Relaxed surfaces of TaMoN (P4/nmm)

Miller indices refer to the conventional cell with roughly a = 3.1 Å, c = 7.8 Å. A slab's termination, or an adsorbate's site, needn't be the most stable one. Unless it was free, the lattice is the bulk crystal's, which may come from another functional.

A (001) slab with OH added as an adsorbate (HMo16N16OTa16), relaxed in RPBE with the first 24 atoms held:
50
Lattice="6.2114 0 0 0 6.2114 0 0 0 28.6909" pbc="T T F"
N 0.776 0.776 6.19
N 3.882 0.776 6.19
N 0.776 3.882 6.19
N 3.882 3.882 6.19
Ta 2.329 2.329 6.581
Ta 5.435 2.329 6.581
Ta 2.329 5.435 6.581
Ta 5.435 5.435 6.581
Mo 0.776 0.776 8.408
Mo 3.882 0.776 8.408
Mo 0.776 3.882 8.408
Mo 3.882 3.882 8.408
Mo 2.329 2.329 9.925
Mo 5.435 2.329 9.925
Mo 2.329 5.435 9.925
Mo 5.435 5.435 9.925
Ta 0.776 0.776 11.789
Ta 3.882 0.776 11.789
Ta 0.776 3.882 11.789
Ta 3.882 3.882 11.789
N 2.329 2.329 12.116
N 5.435 2.329 12.116
N 2.329 5.435 12.116
N 5.435 5.435 12.116
N 0.777 0.777 14.071
N 3.882 0.777 14.074
N 0.776 3.883 14.074
N 3.882 3.883 14.076
Ta 2.331 2.332 14.406
Ta 5.434 2.331 14.406
Ta 2.33 5.434 14.406
Ta 5.433 5.433 14.406
Mo 0.776 0.777 16.271
Mo 3.883 0.776 16.278
Mo 0.775 3.884 16.278
Mo 3.882 3.884 16.283
Mo 2.321 2.322 17.765
Mo 5.437 2.327 17.761
Mo 2.326 5.439 17.762
Mo 5.445 5.446 17.777
Ta 3.876 0.779 19.598
Ta 0.778 3.877 19.598
Ta 3.881 3.882 19.613
Ta 0.774 0.775 19.88
N 5.405 2.356 19.946
N 2.354 5.406 19.949
N 2.354 2.355 19.956
N 5.412 5.413 19.978
O 0.842 0.846 21.89
H 0.259 0.258 22.391
